Relaxed structures: CsRbCu2F6

In CsRbCu2F6 at 4 GPa, every Cs atom was replaced by K or Tl. Each began in the structure of CsRbCu2F6, and the atoms and the lattice relaxed at 4 GPa within its symmetry.

CsRbCu2F6 (I422), at 4 GPa, relaxed in PBEsol (our DFT code):
{"group": "I422", "cell": {"a": 5.857, "c": 7.935}, "sites": [["Cs", "2a", 0, 0, 0], ["Cu", "4d", 0, 0.5, 0.25], ["F", "4c", 0, 0.5, 0], ["F", "8j", 0.2285, 0.2715, 0.75], ["Rb", "2b", 0, 0, 0.5]]}

CsRbCu2F6 (I422), at 4 GPa, relaxed in r2SCAN (GPAW):
{"group": "I422", "cell": {"a": 5.875, "c": 8.009}, "sites": [["Cs", "2a", 0, 0, 0], ["Cu", "4d", 0, 0.5, 0.25], ["F", "4c", 0, 0.5, 0], ["F", "8j", 0.2301, 0.2699, 0.75], ["Rb", "2b", 0, 0, 0.5]]}

RbKCu2F6 (I422), at 4 GPa, spin-polarized, relaxed in PBEsol (our DFT code):
{"group": "I422", "cell": {"a": 5.617, "c": 7.943}, "sites": [["Cu", "4d", 0, 0.5, 0.25], ["F", "4c", 0, 0.5, 0], ["F", "8j", 0.2496, 0.2504, 0.75], ["K", "2a", 0, 0, 0], ["Rb", "2b", 0, 0, 0.5]]}

RbKCu2F6 (I422), at 4 GPa, spin-polarized, relaxed in r2SCAN (GPAW):
{"group": "I422", "cell": {"a": 5.643, "c": 7.993}, "sites": [["Cu", "4d", 0, 0.5, 0.25], ["F", "4c", 0, 0.5, 0], ["F", "8j", 0.2496, 0.2504, 0.75], ["K", "2a", 0, 0, 0], ["Rb", "2b", 0, 0, 0.5]]}

RbTlCu2F6 (I422), at 4 GPa, relaxed in PBEsol (our DFT code):
{"group": "I422", "cell": {"a": 5.675, "c": 7.998}, "sites": [["Cu", "4d", 0, 0.5, 0.25], ["F", "4c", 0, 0.5, 0], ["F", "8j", 0.2444, 0.2556, 0.75], ["Rb", "2b", 0, 0, 0.5], ["Tl", "2a", 0, 0, 0]]}

RbTlCu2F6 (I422), at 4 GPa, relaxed in r2SCAN (GPAW):
{"group": "I422", "cell": {"a": 5.708, "c": 8.041}, "sites": [["Cu", "4d", 0, 0.5, 0.25], ["F", "4c", 0, 0.5, 0], ["F", "8j", 0.2434, 0.2566, 0.75], ["Rb", "2b", 0, 0, 0.5], ["Tl", "2a", 0, 0, 0]]}
